Relaxed crystal structures

TlHfSe2 (P-3m1), relaxed in r2SCAN+rVV10:
{"group": "P-3m1", "cell": {"a": 3.704, "c": 8.54}, "sites": [["Tl", "1a", 0, 0, 0], ["Hf", "1b", 0, 0, 0.5], ["Se", "2d", "1/3", "2/3", 0.3119]]}

Hf2Te3 (R-3), relaxed in r2SCAN+rVV10:
{"group": "R-3", "cell": {"a": 6.965, "c": 19.687}, "sites": [["Hf", "3a", 0, 0, 0], ["Hf", "3b", 0, 0, 0.5], ["Hf", "6c", 0, 0, 0.1605], ["Te", "18f", 0.0022, 0.3486, 0.9213]]}

Hf2Te3 (P63/mmc), relaxed in r2SCAN+rVV10:
{"group": "P6_3/mmc", "cell": {"a": 4.144, "c": 19.437}, "sites": [["Hf", "4e", 0, 0, 0.1664], ["Te", "2c", "1/3", "2/3", 0.25], ["Te", "4f", "1/3", "2/3", 0.5832]]}

RbHfSe2 (P-3m1), relaxed in r2SCAN+rVV10:
{"group": "P-3m1", "cell": {"a": 3.832, "c": 8.216}, "sites": [["Rb", "1a", 0, 0, 0], ["Hf", "1b", 0, 0, 0.5], ["Se", "2d", "1/3", "2/3", 0.3084]]}

TlHfSe2 (R-3m), relaxed in r2SCAN+rVV10:
{"group": "R-3m", "cell": {"a": 3.684, "c": 26.536}, "sites": [["Tl", "3a", 0, 0, 0], ["Hf", "3b", 0, 0, 0.5], ["Se", "6c", 0, 0, 0.2274]]}

RbHfSe2 (R-3m), no spin, relaxed in r2SCAN+rVV10:
{"group": "R-3m", "cell": {"a": 3.868, "c": 23.936}, "sites": [["Rb", "3a", 0, 0, 0], ["Hf", "3b", 0, 0, 0.5], ["Se", "6c", 0, 0, 0.2312]]}
